Relaxed surfaces of W2TiAu (P4/nmm)

Miller indices refer to the conventional cell with roughly a = 3.2 Å, c = 13.0 Å. A slab's termination, or an adsorbate's site, needn't be the most stable one. Unless it was free, the lattice is the bulk crystal's, which may come from another functional.

A (001) slab (2 Au, 2 Ti and 4 W atoms), relaxed in RPBE:
8
Lattice="3.2366 0 0 0 3.2366 0 0 0 25.6566" pbc="T T F"
Au 2.427 2.427 7.251
Ti 0.809 0.809 8.884
W 2.427 2.427 10.484
W 0.809 0.809 12.009
W 2.427 2.427 13.647
W 0.809 0.809 15.173
Ti 2.427 2.427 16.773
Au 0.809 0.809 18.405

A (001) slab with CO added as an adsorbate (8 Au, 1 C, 1 O, 8 Ti and 16 W atoms), relaxed in RPBE with the first 20 atoms held:
34
Lattice="6.4731 0 0 0 6.4731 0 0 0 25.6566" pbc="T T F"
Au 2.427 2.427 6.001
Au 5.664 2.427 6.001
Au 2.427 5.664 6.001
Au 5.664 5.664 6.001
Ti 0.809 0.809 7.634
Ti 4.046 0.809 7.634
Ti 0.809 4.046 7.634
Ti 4.046 4.046 7.634
W 2.427 2.427 9.234
W 5.664 2.427 9.234
W 2.427 5.664 9.234
W 5.664 5.664 9.234
W 0.809 0.809 10.759
W 4.046 0.809 10.759
W 0.809 4.046 10.759
W 4.046 4.046 10.759
W 2.427 2.427 12.397
W 5.664 2.427 12.397
W 2.427 5.664 12.397
W 5.664 5.664 12.397
W 4.046 0.809 13.912
W 0.809 4.046 13.912
W 4.046 4.046 13.898
W 0.809 0.809 13.977
Ti 2.468 2.468 15.516
Ti 5.624 2.467 15.517
Ti 2.468 5.623 15.516
Ti 5.624 5.624 15.517
Au 0.809 0.809 17.083
Au 4.049 0.809 17.125
Au 0.81 4.045 17.125
Au 4.048 4.045 17.228
C 0.827 0.808 19.132
O 0.833 0.808 20.283

A (001) slab with CO added as an adsorbate (8 Au, 1 C, 1 O, 8 Ti and 16 W atoms), relaxed in RPBE with the first 20 atoms held:
34
Lattice="6.4731 0 0 0 6.4731 0 0 0 25.6566" pbc="T T F"
Au 2.427 2.427 6.001
Au 5.664 2.427 6.001
Au 2.427 5.664 6.001
Au 5.664 5.664 6.001
Ti 0.809 0.809 7.634
Ti 4.046 0.809 7.634
Ti 0.809 4.046 7.634
Ti 4.046 4.046 7.634
W 2.427 2.427 9.234
W 5.664 2.427 9.234
W 2.427 5.664 9.234
W 5.664 5.664 9.234
W 0.809 0.809 10.759
W 4.046 0.809 10.759
W 0.809 4.046 10.759
W 4.046 4.046 10.759
W 2.427 2.427 12.397
W 5.664 2.427 12.397
W 2.427 5.664 12.397
W 5.664 5.664 12.397
W 0.809 0.809 13.935
W 4.046 0.816 13.911
W 0.809 4.045 13.935
W 4.046 4.039 13.911
Ti 2.426 2.427 15.548
Ti 5.664 2.427 15.549
Ti 2.483 5.664 15.492
Ti 5.607 5.664 15.493
Au 0.808 0.76 17.132
Au 0.808 4.095 17.132
Au 4.044 0.827 17.159
Au 4.044 4.028 17.159
C 0.796 5.664 18.768
O 0.783 5.664 19.933

A (001) slab with CO added as an adsorbate (8 Au, 1 C, 1 O, 8 Ti and 16 W atoms), relaxed in RPBE with the first 20 atoms held:
34
Lattice="6.4731 0 0 0 6.4731 0 0 0 25.6566" pbc="T T F"
Au 2.427 2.427 6.001
Au 5.664 2.427 6.001
Au 2.427 5.664 6.001
Au 5.664 5.664 6.001
Ti 0.809 0.809 7.634
Ti 4.046 0.809 7.634
Ti 0.809 4.046 7.634
Ti 4.046 4.046 7.634
W 2.427 2.427 9.234
W 5.664 2.427 9.234
W 2.427 5.664 9.234
W 5.664 5.664 9.234
W 0.809 0.809 10.759
W 4.046 0.809 10.759
W 0.809 4.046 10.759
W 4.046 4.046 10.759
W 2.427 2.427 12.397
W 5.664 2.427 12.397
W 2.427 5.664 12.397
W 5.664 5.664 12.397
W 0.822 0.821 13.924
W 4.034 0.822 13.924
W 0.822 4.033 13.924
W 4.034 4.033 13.925
Ti 5.666 5.664 15.423
Ti 5.665 2.427 15.478
Ti 2.426 5.664 15.478
Ti 2.427 2.427 15.801
Au 0.686 0.686 17.109
Au 4.169 0.685 17.107
Au 0.686 4.168 17.108
Au 4.17 4.17 17.106
C 2.432 2.428 18.068
O 2.434 2.429 19.248
